Relaxed surfaces of VSi2O6 (C2/c)

Miller indices refer to the conventional cell with roughly a = 9.6 Å, b = 8.8 Å, c = 5.4 Å, beta = 109.9°. A slab's termination, or an adsorbate's site, needn't be the most stable one. Unless it was free, the lattice is the bulk crystal's, which may come from another functional.

A (110) slab with H added as an adsorbate (1 H, 24 O, 8 Si and 4 V atoms, net moment 5 μB), relaxed in r2SCAN+U with the first 9 atoms held:
37
Lattice="5.3 0 0 1.6185 6.2136 0 0 0 26.429" pbc="T T F"
O 3.008 0.773 5.971
O 3.525 3.64 6.196
V 3.877 5.412 6.616
Si 3.214 2.158 6.872
O 2.34 6.147 7.114
O 1.814 2.258 7.704
O 4.471 1.918 7.87
Si 0.607 1.244 8.093
O 4.785 5.364 8.141
Si 4.67 4.73 9.633
O 0.764 0.769 9.651
O 3.312 3.87 9.727
O 5.974 3.808 9.793
Si 2.02 3.722 10.687
O 4.637 5.865 10.82
V 1.322 0.586 11.316
O 2.031 2.31 11.442
O 2.01 5.047 11.675
O 5.006 1.108 12.296
O 5.028 3.859 12.541
V 5.58 5.542 12.632
O 2.375 0.314 13.125
Si 4.986 2.414 13.296
O 3.626 2.393 14.135
O 0.981 2.306 14.241
Si 2.341 1.441 14.343
O 6.231 5.425 14.358
O 2.375 0.762 15.782
Si 6.351 4.866 15.861
O 2.442 4.131 16.15
O 5.079 3.997 16.33
O 6.398 6.177 16.953
Si 3.694 4.027 17.208
V 3.024 0.825 17.476
H 1.899 6.115 17.519
O 3.513 2.6 17.962
O 3.712 5.429 18.067

A (110) slab with H added as an adsorbate (1 H, 24 O, 8 Si and 4 V atoms, net moment 5 μB), relaxed in r2SCAN+U with the first 9 atoms held:
37
Lattice="5.3 0 0 1.6185 6.2136 0 0 0 26.429" pbc="T T F"
O 3.008 0.773 5.971
O 3.525 3.64 6.196
V 3.877 5.412 6.616
Si 3.214 2.158 6.872
O 2.34 6.147 7.114
O 1.814 2.258 7.704
O 4.471 1.918 7.87
Si 0.607 1.244 8.093
O 4.785 5.364 8.141
O 0.766 0.772 9.647
Si 4.653 4.734 9.63
O 3.294 3.877 9.72
O 5.948 3.804 9.809
Si 2.006 3.733 10.68
O 4.618 5.86 10.828
V 1.336 0.601 11.328
O 2.026 2.311 11.427
O 1.997 5.049 11.677
O 4.993 1.112 12.307
O 4.967 3.864 12.578
V 5.586 5.537 12.643
O 2.375 0.312 13.14
Si 4.979 2.412 13.32
O 3.669 2.311 14.243
O 1.023 2.357 14.193
O 6.28 5.415 14.34
Si 2.322 1.423 14.367
O 2.217 0.749 15.809
Si 6.364 4.987 15.892
O 2.399 4.121 16.245
O 5.08 4.03 16.264
O 4.733 0.053 16.901
Si 3.729 4.186 17.136
V 3.121 0.732 17.403
O 3.589 2.714 18.036
O 3.889 5.412 18.163
H 4.243 2.714 18.744

A (110) slab with H added as an adsorbate (1 H, 24 O, 8 Si and 4 V atoms, net moment 5 μB), relaxed in r2SCAN+U with the first 9 atoms held:
37
Lattice="5.3 0 0 1.6185 6.2136 0 0 0 26.429" pbc="T T F"
O 3.008 0.773 5.971
O 3.525 3.64 6.196
V 3.877 5.412 6.616
Si 3.214 2.158 6.872
O 2.34 6.147 7.114
O 1.814 2.258 7.704
O 4.471 1.918 7.87
Si 0.607 1.244 8.093
O 4.785 5.364 8.141
Si 4.642 4.741 9.636
O 0.764 0.767 9.652
O 3.259 3.922 9.712
O 5.917 3.781 9.807
Si 1.979 3.732 10.679
O 4.636 5.883 10.818
V 1.307 0.616 11.325
O 2.046 2.325 11.433
O 1.937 5.063 11.663
O 4.993 1.143 12.289
O 4.918 3.879 12.577
V 5.59 5.577 12.622
O 2.305 0.316 13.099
Si 4.952 2.447 13.306
O 3.654 2.276 14.241
O 0.993 2.362 14.195
Si 2.288 1.417 14.331
O 6.167 5.473 14.328
O 2.212 0.708 15.77
Si 6.328 4.968 15.864
O 2.397 4.135 16.039
O 5.063 4.025 16.267
Si 3.655 3.989 17.035
O 6.369 6.158 16.98
V 3.175 0.882 17.315
O 3.499 2.633 17.886
H 2.694 5.759 17.906
O 3.614 5.415 17.985

A (110) slab with H added as an adsorbate (1 H, 24 O, 8 Si and 4 V atoms, net moment 5 μB), relaxed in r2SCAN+U with the first 9 atoms held:
37
Lattice="5.3 0 0 1.6185 6.2136 0 0 0 26.429" pbc="T T F"
O 3.008 0.773 5.971
O 3.525 3.64 6.196
V 3.877 5.412 6.616
Si 3.214 2.158 6.872
O 2.34 6.147 7.114
O 1.814 2.258 7.704
O 4.471 1.918 7.87
Si 0.607 1.244 8.093
O 4.785 5.364 8.141
Si 4.642 4.742 9.639
O 0.764 0.77 9.653
O 3.26 3.92 9.704
O 5.92 3.779 9.797
Si 1.982 3.724 10.668
O 4.635 5.897 10.812
V 1.305 0.615 11.322
O 2.055 2.322 11.433
O 1.926 5.06 11.641
O 4.986 1.158 12.274
O 4.82 3.892 12.502
V 5.619 5.594 12.611
O 2.264 0.313 13.145
Si 4.919 2.493 13.251
O 0.98 2.447 14.128
O 6.228 5.408 14.228
Si 2.259 1.499 14.272
O 3.669 2.253 14.256
O 2.093 0.93 15.831
Si 6.431 5.015 15.828
H 1.158 0.778 16.123
O 2.571 4.347 16.056
O 5.205 4.062 16.246
O 4.815 0.229 16.616
Si 3.816 4.18 17.129
V 3.311 0.923 17.468
O 3.577 2.751 17.866
O 4.022 5.539 18.003

A (110) slab (24 O, 8 Si and 4 V atoms, net moment 4 μB), relaxed in r2SCAN+U with the first 9 atoms held:
36
Lattice="5.3 0 0 1.6185 6.2136 0 0 0 26.429" pbc="T T F"
O 3.008 0.773 5.971
O 3.525 3.64 6.196
V 3.877 5.412 6.616
Si 3.214 2.158 6.872
O 2.34 6.147 7.114
O 1.814 2.258 7.704
O 4.471 1.918 7.87
Si 0.607 1.244 8.093
O 4.785 5.364 8.141
Si 4.643 4.745 9.639
O 0.764 0.764 9.652
O 3.257 3.932 9.712
O 5.918 3.78 9.797
Si 1.977 3.728 10.671
O 4.644 5.899 10.813
V 1.305 0.62 11.326
O 2.055 2.322 11.424
O 1.919 5.058 11.656
O 4.99 1.155 12.277
O 4.854 3.892 12.508
V 5.605 5.593 12.608
O 2.265 0.315 13.12
Si 4.932 2.487 13.261
O 0.99 2.434 14.136
O 3.651 2.283 14.22
Si 2.265 1.469 14.293
O 6.144 5.448 14.281
O 2.124 0.851 15.791
Si 6.302 4.97 15.841
O 2.437 4.296 16.063
O 5.095 3.955 16.232
O 4.568 0.068 16.818
Si 3.694 4.056 17.062
V 3.031 0.802 17.316
O 3.382 2.575 17.739
O 3.899 5.442 17.963
